Relaxed structures from a DFT study of Hg on Mg's site in MgO (Fm-3m)

They can include metastable forms and reference structures, such as a clean host or a free molecule. Learned potentials proposed many of the starting structures, and made any amorphous part.

A periodic cell (HgMg79O80, charge +2, net moment 2 μB), relaxed in HSE06:
160
Lattice="4.2019 8.4039 -8.4039 8.4039 8.4039 4.2019 8.4039 -8.4039 4.2019" pbc="T T T"
Mg 4.212 6.298 -6.304
O 6.302 6.303 -6.303
Mg 8.393 6.298 -6.301
Mg 6.302 8.404 -6.303
Mg 8.393 10.509 -6.301
O 8.405 2.095 -4.206
Mg 10.508 2.105 -4.213
O 12.599 2.099 -4.197
Mg 4.214 4.191 -4.2
O 6.308 4.199 -4.199
Mg 8.405 4.213 -4.214
O 10.504 4.202 -4.202
Mg 12.604 4.191 -4.189
O 4.206 6.308 -4.2
Mg 6.313 6.297 -4.202
O 8.41 6.304 -4.207
Mg 10.5 6.298 -4.19
O 12.604 6.308 -4.197
O 6.317 8.404 -4.203
Mg 8.397 8.404 -4.192
O 10.512 8.404 -4.199
O 8.41 10.503 -4.207
Mg 10.5 10.509 -4.19
O 12.604 10.499 -4.197
O 10.504 12.605 -4.202
Mg 12.604 12.616 -4.189
O 12.599 14.708 -4.197
Mg 12.603 8.404 -4.122
Mg 10.56 0 -2.156
Mg 8.404 2.159 -2.157
O 8.404 0 -2.143
O 12.607 0 -2.091
O 2.098 2.099 -2.099
Mg 4.19 2.105 -2.105
O 6.317 2.088 -2.086
O 10.49 2.087 -2.086
Mg 12.616 2.106 -2.103
O 14.706 2.101 -2.101
O 4.201 4.202 -2.101
Mg 6.3 4.214 -2.105
O 8.405 4.207 -2.095
Mg 10.509 4.214 -2.103
O 12.602 4.199 -2.095
Mg 14.706 4.202 -2.101
O 6.305 6.304 -2.103
Mg 8.405 6.314 -2.105
O 10.506 6.304 -2.098
Mg 12.605 6.297 -2.09
O 14.706 6.303 -2.101
Mg 6.313 8.404 -2.094
O 8.406 8.404 -2.103
Mg 10.498 8.404 -2.089
O 12.606 8.404 -2.086
Mg 14.706 8.404 -2.101
Mg 8.405 10.493 -2.105
O 10.506 10.503 -2.098
Mg 12.605 10.51 -2.09
O 14.706 10.504 -2.101
Mg 10.509 12.593 -2.103
O 12.602 12.608 -2.095
Mg 14.706 12.605 -2.101
Mg 16.81 8.404 -0.079
Mg 6.246 -2.159 -0.001
Mg 10.561 -2.159 0.001
O 8.403 -2.144 0
O 2.086 0 0.001
Mg 4.122 0 -0.002
O 6.261 0 0
Hg 8.403 0 0
O 10.546 0 0.001
Mg 12.684 0 0.003
Mg 2.089 2.106 0
O 4.197 2.095 -0.001
O 8.403 2.143 0
O 12.61 2.095 0.002
Mg 14.717 2.106 0
Mg 6.246 2.159 -0.001
Mg 10.561 2.159 0.001
Mg 4.189 4.213 -0.001
O 6.308 4.207 -0.002
O 10.498 4.207 0.002
Mg 12.617 4.213 0.002
O 14.712 4.204 0.003
Mg 16.809 4.191 -0.012
Mg 8.403 4.284 0
Mg 6.298 6.314 -0.001
O 8.403 6.317 0
Mg 10.509 6.314 0.002
O 12.61 6.304 0.007
Mg 14.704 6.298 -0.01
O 16.808 6.308 -0.004
Mg 18.912 6.298 -0.011
Mg 8.403 8.404 0
O 10.506 8.404 0.003
Mg 12.596 8.404 -0.006
O 14.716 8.404 -0.001
O 18.9 8.404 -0.002
Mg 10.509 10.493 0.002
O 12.61 10.503 0.007
Mg 14.704 10.509 -0.01
Mg 16.808 6.245 2.045
Mg 14.651 8.403 2.045
Mg 6.298 -4.215 2.104
O 8.402 -4.207 2.096
Mg 10.507 -4.215 2.106
O 6.317 -2.088 2.086
O 10.489 -2.088 2.087
Mg 12.617 -2.105 2.105
O 4.2 0 2.092
O 8.403 0 2.143
O 12.608 0 2.093
O 6.317 2.087 2.086
O 10.489 2.088 2.087
Mg 12.617 2.105 2.105
O 14.709 2.099 2.099
O 4.204 4.199 2.096
Mg 6.298 4.214 2.104
O 8.402 4.207 2.096
Mg 10.507 4.214 2.106
O 12.605 4.202 2.101
Mg 14.704 4.189 2.097
O 16.809 4.197 2.107
O 6.3 6.304 2.099
Mg 8.402 6.314 2.106
O 10.502 6.304 2.103
Mg 12.594 6.298 2.097
O 14.721 6.316 2.116
O 18.894 6.316 2.116
O 8.4 8.404 2.103
Mg 10.493 8.404 2.095
O 12.603 8.404 2.109
Mg 8.403 -2.159 2.158
Mg 6.246 0 2.157
Mg 10.56 0 2.157
Mg 8.403 2.159 2.158
O 10.499 -4.2 4.2
Mg 10.506 -2.106 4.213
O 12.6 -2.099 4.196
O 10.494 0 4.204
Mg 12.615 0 4.209
O 14.704 0 4.199
Mg 10.506 2.105 4.213
O 12.6 2.099 4.196
Mg 14.702 2.089 4.2
O 16.807 2.086 4.202
Mg 16.807 4.12 4.202
O 10.499 4.199 4.2
Mg 12.593 4.191 4.201
O 14.712 4.197 4.2
O 18.902 4.197 4.204
Mg 10.493 6.297 4.202
O 12.601 6.308 4.201
Mg 8.41 8.404 4.193
Mg 12.605 -2.107 6.292
O 12.604 0 6.289
Mg 14.713 0 6.292
Mg 12.605 2.106 6.292
O 14.704 2.099 6.3
Mg 16.805 2.089 6.308
O 12.608 4.204 6.298

A periodic cell (HgMg79O80, charge +1, net moment 1 μB), relaxed in HSE06:
160
Lattice="4.2019 8.4039 -8.4039 8.4039 8.4039 4.2019 8.4039 -8.4039 4.2019" pbc="T T T"
Mg 4.205 6.304 -6.305
O 6.302 6.306 -6.302
Mg 8.399 6.304 -6.3
Mg 6.302 8.403 -6.303
Mg 8.399 10.502 -6.3
O 8.405 2.117 -4.231
Mg 10.508 2.104 -4.219
O 12.604 2.1 -4.2
Mg 4.21 4.197 -4.199
O 6.304 4.203 -4.201
Mg 8.405 4.209 -4.214
O 10.504 4.202 -4.202
Mg 12.604 4.194 -4.189
O 4.205 6.307 -4.198
Mg 6.309 6.298 -4.2
O 8.405 6.303 -4.203
Mg 10.501 6.299 -4.184
O 12.603 6.286 -4.172
O 6.31 8.403 -4.2
Mg 8.398 8.403 -4.19
O 10.488 8.403 -4.172
O 8.405 10.504 -4.203
Mg 10.501 10.508 -4.184
O 12.603 10.521 -4.172
O 10.504 12.605 -4.202
Mg 12.604 12.613 -4.189
O 12.604 14.707 -4.2
Mg 12.602 8.403 -4.128
O 8.404 0 -2.286
Mg 10.519 0 -2.167
Mg 8.404 2.116 -2.168
O 12.604 0 -2.098
O 2.1 2.1 -2.1
Mg 4.196 2.101 -2.107
O 6.313 2.091 -2.096
O 10.494 2.09 -2.094
Mg 12.609 2.099 -2.103
O 14.706 2.097 -2.101
O 4.201 4.202 -2.101
Mg 6.303 4.207 -2.106
O 8.404 4.2 -2.1
Mg 10.504 4.204 -2.102
O 12.602 4.191 -2.092
Mg 14.706 4.197 -2.101
O 6.303 6.303 -2.101
Mg 8.403 6.307 -2.103
O 10.501 6.299 -2.092
Mg 12.603 6.292 -2.09
O 14.706 6.295 -2.101
Mg 6.307 8.403 -2.093
O 8.399 8.403 -2.095
Mg 10.495 8.403 -2.089
O 12.6 8.403 -2.087
Mg 14.706 8.403 -2.101
Mg 8.403 10.5 -2.102
O 10.501 10.508 -2.092
Mg 12.603 10.514 -2.09
O 14.706 10.512 -2.101
Mg 10.504 12.603 -2.102
O 12.602 12.616 -2.092
Mg 14.706 12.61 -2.101
Mg 16.811 8.403 -0.073
O 10.501 -4.203 0.003
O 8.403 -2.158 0
Mg 6.26 -2.143 -0.001
Mg 10.546 -2.143 0.002
O 2.093 0 -0.001
Mg 4.146 0 -0.003
O 6.244 0 -0.002
Hg 8.403 0 0
O 10.563 0 0.002
Mg 12.661 0 0.004
Mg 2.094 2.105 -0.001
O 4.198 2.096 -0.003
Mg 6.26 2.142 -0.001
Mg 10.546 2.142 0.002
O 12.609 2.096 0.003
Mg 14.713 2.105 0.001
O 8.403 2.158 0
Mg 4.193 4.206 -0.002
O 6.306 4.202 -0.002
O 10.501 4.202 0.003
Mg 12.613 4.206 0.002
O 14.708 4.2 0.001
Mg 16.809 4.194 -0.012
Mg 8.403 4.257 0
Mg 6.299 6.307 -0.001
O 8.403 6.309 0
Mg 10.508 6.308 0.002
O 12.607 6.3 0.004
Mg 14.706 6.298 -0.016
O 16.809 6.286 -0.029
Mg 18.912 6.299 -0.017
Mg 8.403 8.403 0
O 10.505 8.403 0.002
Mg 12.599 8.403 -0.008
O 14.694 8.403 -0.027
O 18.925 8.403 -0.029
Mg 10.508 10.5 0.002
O 12.607 10.507 0.004
Mg 14.706 10.509 -0.016
Mg 16.808 6.287 2.034
Mg 14.692 8.403 2.034
O 4.205 -4.192 2.093
Mg 6.303 -4.205 2.103
O 8.403 -4.201 2.101
Mg 10.503 -4.207 2.107
O 6.313 -2.09 2.095
O 10.494 -2.092 2.097
Mg 12.61 -2.102 2.107
O 4.203 0 2.099
O 12.604 0 2.102
O 6.313 2.09 2.095
O 10.494 2.091 2.097
Mg 12.61 2.101 2.107
O 14.707 2.1 2.101
O 4.205 4.191 2.093
Mg 6.303 4.204 2.103
O 8.403 4.2 2.101
Mg 10.503 4.207 2.107
O 12.605 4.202 2.101
Mg 14.707 4.197 2.096
O 16.807 4.203 2.102
O 6.306 6.299 2.093
Mg 8.404 6.307 2.103
O 10.503 6.303 2.102
Mg 12.6 6.302 2.095
O 14.717 6.312 2.106
O 18.898 6.313 2.108
O 8.408 8.403 2.096
Mg 10.499 8.403 2.093
O 12.606 8.403 2.1
Mg 8.403 -2.117 2.169
Mg 6.287 0 2.168
Mg 10.518 0 2.169
Mg 8.403 2.116 2.169
O 8.403 0 2.286
O 10.503 -4.204 4.202
Mg 10.505 -2.106 4.219
O 12.604 -2.104 4.199
O 10.517 0 4.229
Mg 12.611 0 4.211
O 14.706 0 4.201
Mg 10.505 2.105 4.219
O 12.604 2.103 4.199
Mg 14.703 2.096 4.201
O 16.807 2.095 4.202
Mg 16.807 4.146 4.202
O 10.503 4.203 4.202
Mg 12.597 4.197 4.2
O 14.709 4.201 4.2
Mg 10.498 6.298 4.201
O 12.602 6.307 4.199
Mg 8.409 8.403 4.191
Mg 12.607 -2.111 6.292
O 12.611 0 6.29
Mg 14.716 0 6.291
Mg 12.607 2.111 6.292
O 14.71 2.104 6.295
Mg 16.808 2.096 6.305

A periodic cell (HgMg79O80), relaxed in HSE06:
160
Lattice="4.2019 8.4039 -8.4039 8.4039 8.4039 4.2019 8.4039 -8.4039 4.2019" pbc="T T T"
Mg 4.207 6.303 -6.3
O 6.302 6.3 -6.303
Mg 6.302 8.404 -6.303
O 8.386 8.404 -6.292
O 8.405 2.115 -4.22
Mg 10.504 2.101 -4.207
O 12.604 2.099 -4.197
Mg 4.209 4.196 -4.2
O 6.305 4.198 -4.202
Mg 8.405 4.207 -4.209
O 10.504 4.202 -4.202
Mg 12.603 4.196 -4.195
O 4.219 6.289 -4.2
Mg 6.308 6.296 -4.202
O 8.404 6.304 -4.206
Mg 10.504 6.303 -4.197
O 12.603 6.289 -4.184
O 6.309 8.404 -4.198
Mg 8.398 8.404 -4.199
O 10.488 8.404 -4.185
Mg 12.602 8.404 -4.15
O 8.404 10.503 -4.206
Mg 10.504 10.504 -4.197
O 12.603 10.518 -4.184
O 10.504 12.605 -4.202
Mg 12.603 12.611 -4.195
O 12.604 14.708 -4.197
O 8.404 0 -2.266
Mg 10.529 0 -2.124
O 12.623 0 -2.112
O 2.098 2.098 -2.101
Mg 4.196 2.101 -2.101
O 6.307 2.097 -2.097
Mg 8.404 2.125 -2.125
O 10.501 2.097 -2.096
Mg 12.611 2.1 -2.098
O 14.706 2.103 -2.101
O 4.201 4.202 -2.101
Mg 6.303 4.208 -2.101
O 8.404 4.22 -2.115
Mg 10.504 4.208 -2.1
O 12.605 4.198 -2.098
Mg 14.706 4.202 -2.101
O 6.305 6.305 -2.101
Mg 8.403 6.308 -2.107
O 10.504 6.305 -2.098
Mg 12.605 6.296 -2.095
O 14.706 6.3 -2.101
Mg 6.306 8.404 -2.094
O 8.4 8.404 -2.099
Mg 10.497 8.404 -2.097
O 12.601 8.404 -2.094
Mg 14.706 8.404 -2.101
Mg 8.404 10.499 -2.107
O 10.504 10.502 -2.098
Mg 12.605 10.511 -2.095
O 14.706 10.507 -2.101
Mg 10.504 12.6 -2.1
O 12.605 12.609 -2.098
Mg 14.706 12.605 -2.101
Mg 16.81 8.404 -0.052
O 8.403 -2.267 0
Mg 6.279 -2.126 -0.001
Mg 10.528 -2.126 0.001
O 2.094 0 -0.004
Mg 4.149 0 -0.003
O 6.137 0 -0.001
Hg 8.403 -0.001 -0.001
O 10.669 0 0.001
Mg 12.657 0 0.003
Mg 2.095 2.108 0
O 4.183 2.115 -0.002
Mg 6.279 2.125 -0.001
Mg 10.528 2.125 0.001
O 12.623 2.115 0.002
Mg 14.712 2.108 0
O 8.403 2.267 0
Mg 4.194 4.207 -0.002
O 6.288 4.22 -0.001
O 10.518 4.22 0.001
Mg 12.612 4.207 0.002
O 14.709 4.205 0
Mg 16.809 4.196 -0.007
Mg 8.403 4.255 0
Mg 6.296 6.308 0
O 8.403 6.313 0
Mg 10.51 6.308 0
O 12.61 6.304 0.001
Mg 14.709 6.303 -0.005
O 16.809 6.289 -0.018
Mg 18.908 6.303 -0.005
Mg 8.403 8.404 0
O 10.502 8.404 -0.004
Mg 12.602 8.404 -0.006
O 14.696 8.404 -0.018
O 18.924 8.404 -0.017
Mg 10.51 10.499 0
O 12.61 10.503 0.001
Mg 14.709 10.504 -0.005
O 10.518 12.587 0.001
O 4.202 -4.199 2.098
Mg 6.303 -4.208 2.1
O 8.402 -4.221 2.115
Mg 10.503 -4.208 2.101
Mg 4.196 -2.101 2.098
O 6.306 -2.098 2.096
Mg 8.402 -2.126 2.125
O 10.5 -2.098 2.097
Mg 12.61 -2.101 2.101
Mg 6.278 0 2.123
Mg 10.527 0 2.125
O 12.622 0 2.117
Mg 4.196 2.1 2.098
O 6.306 2.097 2.096
Mg 8.402 2.125 2.125
O 10.5 2.097 2.097
Mg 12.61 2.101 2.101
O 14.709 2.098 2.101
O 4.202 4.198 2.098
Mg 6.303 4.207 2.1
O 8.403 4.22 2.115
Mg 10.503 4.208 2.101
O 12.605 4.202 2.101
Mg 14.707 4.196 2.101
O 16.808 4.183 2.087
O 6.303 6.305 2.098
Mg 8.403 6.308 2.107
O 10.502 6.305 2.101
Mg 12.6 6.303 2.101
O 14.711 6.306 2.105
Mg 16.808 6.278 2.077
O 18.904 6.306 2.106
O 8.407 8.404 2.099
Mg 10.5 8.404 2.094
O 12.589 8.404 2.085
Mg 14.684 8.404 2.076
O 8.402 0 2.266
O 10.501 -4.199 4.202
Mg 10.501 -2.101 4.207
O 12.601 -2.1 4.201
O 10.515 0 4.22
Mg 12.608 0 4.207
O 14.708 0 4.206
Mg 10.501 2.1 4.207
O 12.601 2.099 4.201
Mg 14.7 2.095 4.202
O 16.807 2.09 4.202
Mg 16.807 4.148 4.202
O 10.501 4.198 4.202
Mg 12.598 4.196 4.2
O 14.692 4.183 4.201
Mg 10.499 6.296 4.202
O 12.587 6.289 4.2
Mg 8.409 8.404 4.199
Mg 12.605 -2.108 6.297
O 12.609 0 6.296
Mg 14.714 0 6.299
Mg 12.605 2.108 6.297
O 14.707 2.098 6.3
Mg 16.807 2.095 6.309

A periodic cell (HgMg79O80, charge +1, net moment 1 μB), relaxed in DD-r2SCAN (33.3% exact exchange):
160
Lattice="4.1658 8.3316 -8.3316 8.3316 8.3316 4.1658 8.3316 -8.3316 4.1658" pbc="T T T"
Mg 4.169 6.251 -6.251
O 6.248 6.253 -6.248
Mg 8.327 6.251 -6.246
Mg 6.248 8.332 -6.248
Mg 8.327 10.412 -6.246
O 8.333 2.1 -4.196
Mg 10.417 2.086 -4.183
O 12.495 2.083 -4.164
Mg 4.173 4.161 -4.163
O 6.25 4.167 -4.165
Mg 8.332 4.174 -4.177
O 10.414 4.166 -4.165
Mg 12.496 4.158 -4.153
Mg 6.254 6.245 -4.164
O 8.333 6.249 -4.166
O 4.168 6.253 -4.162
O 6.255 8.332 -4.164
Mg 8.325 8.332 -4.153
O 8.333 10.414 -4.166
O 10.414 12.497 -4.165
Mg 12.496 12.505 -4.153
O 12.495 14.581 -4.164
Mg 10.411 6.246 -4.147
O 12.495 6.232 -4.135
O 10.397 8.332 -4.135
Mg 12.493 8.332 -4.091
Mg 10.411 10.418 -4.147
O 12.495 10.431 -4.135
O 8.332 0 -2.269
Mg 10.429 0 -2.15
Mg 8.331 2.098 -2.151
O 12.495 0 -2.08
O 2.081 2.083 -2.082
Mg 4.16 2.083 -2.088
O 6.259 2.073 -2.078
O 10.403 2.072 -2.076
Mg 12.501 2.081 -2.085
O 14.58 2.079 -2.082
O 4.165 4.166 -2.082
Mg 6.249 4.171 -2.088
O 8.331 4.163 -2.082
Mg 10.413 4.168 -2.084
O 12.493 4.155 -2.074
Mg 14.58 4.161 -2.082
O 6.249 6.249 -2.083
O 10.41 6.245 -2.074
Mg 12.495 6.239 -2.071
O 14.58 6.242 -2.082
Mg 8.33 6.253 -2.084
Mg 6.253 8.332 -2.075
O 8.326 8.332 -2.077
Mg 10.404 8.332 -2.07
O 12.491 8.332 -2.068
Mg 14.58 8.332 -2.082
Mg 8.33 10.41 -2.084
O 10.41 10.419 -2.074
Mg 12.495 10.424 -2.071
O 14.58 10.422 -2.082
Mg 10.413 12.495 -2.084
O 12.493 12.508 -2.074
Mg 14.58 12.502 -2.082
Mg 16.666 8.332 -0.074
O 10.411 -4.166 0.003
Mg 6.206 -2.124 -0.001
O 8.331 -2.133 0
Mg 10.456 -2.124 0.002
O 2.075 0 -0.001
Mg 4.114 0 -0.003
O 6.197 0 -0.001
Hg 8.331 0 0.001
O 10.465 0 0.002
Mg 12.548 0 0.004
Mg 2.076 2.086 0
O 4.162 2.078 -0.002
Mg 6.206 2.124 -0.001
O 8.331 2.133 0.001
Mg 10.456 2.124 0.002
O 12.499 2.078 0.003
Mg 14.586 2.086 0.001
Mg 4.157 4.17 -0.002
O 6.251 4.166 -0.002
Mg 8.331 4.217 0
O 10.411 4.166 0.003
Mg 12.505 4.17 0.003
O 14.581 4.164 0.001
Mg 16.664 4.158 -0.012
O 12.498 6.246 0.004
Mg 14.579 6.244 -0.016
O 16.665 6.232 -0.03
Mg 18.749 6.246 -0.018
Mg 6.245 6.253 -0.001
O 8.331 6.254 0
Mg 10.416 6.253 0.002
Mg 8.331 8.332 0
O 10.414 8.332 0.003
Mg 12.49 8.332 -0.008
O 14.567 8.332 -0.027
O 18.762 8.332 -0.03
Mg 10.416 10.41 0.002
O 12.498 10.418 0.004
Mg 14.579 10.419 -0.016
Mg 16.663 6.234 2.014
Mg 14.566 8.332 2.014
O 4.168 -4.155 2.075
Mg 6.249 -4.168 2.085
O 8.331 -4.163 2.083
Mg 10.413 -4.171 2.089
O 6.259 -2.072 2.077
O 10.403 -2.073 2.079
Mg 12.502 -2.083 2.089
O 4.167 0 2.081
O 12.495 0 2.084
O 6.259 2.072 2.077
O 10.403 2.073 2.079
Mg 12.502 2.083 2.089
O 14.58 2.083 2.083
O 4.168 4.155 2.075
Mg 6.249 4.168 2.085
O 8.331 4.163 2.083
Mg 10.413 4.171 2.089
O 12.497 4.166 2.083
Mg 14.581 4.161 2.078
O 16.663 4.168 2.084
O 6.251 6.245 2.075
O 10.413 6.249 2.084
Mg 12.492 6.249 2.078
Mg 8.332 6.253 2.085
O 14.59 6.258 2.088
O 18.735 6.26 2.09
O 8.336 8.332 2.078
Mg 10.409 8.332 2.076
O 12.499 8.332 2.083
Mg 8.33 -2.098 2.152
Mg 6.233 0 2.152
Mg 10.428 0 2.152
Mg 8.33 2.098 2.152
O 8.33 0 2.27
O 10.412 -4.167 4.166
Mg 10.414 -2.087 4.183
O 12.495 -2.086 4.162
O 10.426 0 4.194
Mg 12.503 0 4.174
O 14.579 0 4.164
Mg 10.414 2.087 4.183
O 12.495 2.086 4.162
Mg 14.577 2.078 4.165
O 16.663 2.078 4.166
Mg 16.663 4.115 4.166
O 10.412 4.167 4.166
Mg 12.489 4.161 4.164
O 14.583 4.165 4.163
Mg 10.408 6.245 4.165
O 12.494 6.253 4.163
Mg 8.337 8.332 4.154
Mg 12.499 -2.093 6.238
O 12.502 0 6.235
Mg 14.589 0 6.237
Mg 12.499 2.093 6.238
O 14.583 2.087 6.24
Mg 16.663 2.079 6.251

A periodic cell (HgMg79O80), relaxed in DD-r2SCAN (33.3% exact exchange):
160
Lattice="4.1658 8.3316 -8.3316 8.3316 8.3316 4.1658 8.3316 -8.3316 4.1658" pbc="T T T"
Mg 4.171 6.249 -6.245
O 6.248 6.247 -6.248
Mg 6.248 8.332 -6.248
O 8.313 8.332 -6.238
O 8.333 2.097 -4.183
Mg 10.414 2.083 -4.17
O 12.496 2.081 -4.161
Mg 4.173 4.16 -4.163
O 6.251 4.162 -4.165
Mg 8.333 4.172 -4.173
O 10.414 4.166 -4.165
Mg 12.495 4.16 -4.158
O 4.183 6.235 -4.163
Mg 6.254 6.242 -4.165
Mg 10.414 6.249 -4.16
O 8.332 6.25 -4.17
O 6.255 8.332 -4.162
Mg 8.325 8.332 -4.162
O 8.332 10.413 -4.17
Mg 10.414 10.414 -4.16
O 10.414 12.497 -4.165
Mg 12.495 12.503 -4.158
O 12.496 14.582 -4.161
O 12.495 6.235 -4.147
O 10.398 8.332 -4.149
Mg 12.494 8.332 -4.114
O 12.495 10.428 -4.147
O 8.332 0 -2.246
Mg 10.439 0 -2.106
O 12.514 0 -2.093
O 2.08 2.081 -2.083
Mg 4.16 2.083 -2.083
O 6.253 2.08 -2.079
Mg 8.332 2.109 -2.107
O 10.41 2.08 -2.078
Mg 12.502 2.083 -2.079
O 14.58 2.085 -2.082
O 4.165 4.166 -2.082
Mg 6.249 4.172 -2.082
O 8.332 4.185 -2.096
Mg 10.414 4.172 -2.081
O 12.497 4.162 -2.079
Mg 14.58 4.166 -2.082
Mg 12.497 6.242 -2.077
O 14.58 6.247 -2.082
O 6.251 6.251 -2.082
Mg 8.331 6.254 -2.088
O 10.414 6.251 -2.08
Mg 6.252 8.332 -2.075
O 8.328 8.332 -2.08
Mg 10.407 8.332 -2.078
O 12.493 8.332 -2.075
Mg 14.58 8.332 -2.082
Mg 8.331 10.409 -2.088
O 10.414 10.412 -2.08
Mg 12.497 10.421 -2.077
O 14.58 10.417 -2.082
Mg 10.414 12.491 -2.081
O 12.497 12.501 -2.079
Mg 14.58 12.497 -2.082
Mg 16.666 8.332 -0.051
O 8.331 -2.247 0.001
Mg 6.223 -2.108 0
Mg 10.438 -2.108 0.001
Mg 0.005 0 -0.003
O 2.075 0 -0.003
Mg 4.114 0 -0.003
O 6.085 0 -0.001
Hg 8.331 0 0
O 10.577 0 0.002
Mg 12.548 0 0.004
Mg 2.077 2.09 0
O 4.147 2.097 -0.002
Mg 6.223 2.108 0
Mg 10.438 2.108 0.001
O 12.515 2.097 0.003
Mg 14.585 2.09 0.001
O 8.331 2.247 0
Mg 4.158 4.172 -0.001
O 6.234 4.185 0
Mg 8.331 4.219 0
O 10.428 4.185 0.001
Mg 12.504 4.172 0.002
O 14.583 4.169 0.001
Mg 16.664 4.16 -0.007
Mg 14.583 6.249 -0.005
O 16.665 6.235 -0.018
Mg 18.746 6.249 -0.005
Mg 6.242 6.254 0
O 8.331 6.26 0
Mg 10.42 6.254 0.001
O 12.501 6.25 0.001
Mg 8.331 8.332 0
O 10.412 8.332 -0.003
Mg 12.493 8.332 -0.005
O 14.569 8.332 -0.017
O 18.761 8.332 -0.016
Mg 10.42 10.409 0.001
O 12.501 10.413 0.001
Mg 14.583 10.414 -0.005
O 10.428 12.479 0.001
O 4.165 -4.162 2.08
Mg 6.248 -4.172 2.082
O 8.33 -4.184 2.097
Mg 10.413 -4.172 2.083
Mg 4.16 -2.083 2.08
O 6.252 -2.08 2.079
Mg 8.33 -2.108 2.108
O 10.409 -2.08 2.08
Mg 12.502 -2.083 2.084
Mg 6.223 0 2.107
Mg 10.437 0 2.108
O 12.514 0 2.099
Mg 4.16 2.083 2.08
O 6.252 2.08 2.079
Mg 8.33 2.108 2.108
O 10.409 2.08 2.08
Mg 12.502 2.083 2.084
O 14.582 2.081 2.084
O 16.663 4.147 2.069
O 4.165 4.162 2.08
Mg 6.248 4.172 2.082
O 8.33 4.185 2.097
Mg 10.413 4.172 2.083
O 12.497 4.166 2.083
Mg 14.581 4.16 2.084
Mg 12.492 6.249 2.083
Mg 16.663 6.223 2.059
O 6.248 6.251 2.081
Mg 8.331 6.254 2.089
O 10.411 6.251 2.083
O 14.584 6.252 2.087
O 18.742 6.252 2.088
O 8.334 8.332 2.081
Mg 10.41 8.332 2.076
O 12.48 8.332 2.068
Mg 14.556 8.332 2.058
O 8.33 0 2.247
O 10.411 -4.162 4.166
Mg 10.411 -2.083 4.172
O 12.492 -2.081 4.165
O 10.424 0 4.184
Mg 12.5 0 4.172
O 14.582 0 4.17
Mg 10.411 2.083 4.172
O 12.492 2.081 4.165
Mg 14.574 2.077 4.166
O 16.663 2.072 4.166
O 14.566 4.147 4.165
Mg 16.663 4.113 4.166
O 10.411 4.162 4.166
Mg 12.489 4.16 4.164
Mg 10.408 6.242 4.166
O 12.479 6.235 4.164
Mg 12.497 -2.089 6.244
O 12.5 0 6.242
Mg 14.587 0 6.245
Mg 12.497 2.09 6.244
O 14.58 2.081 6.247
Mg 16.662 2.077 6.255
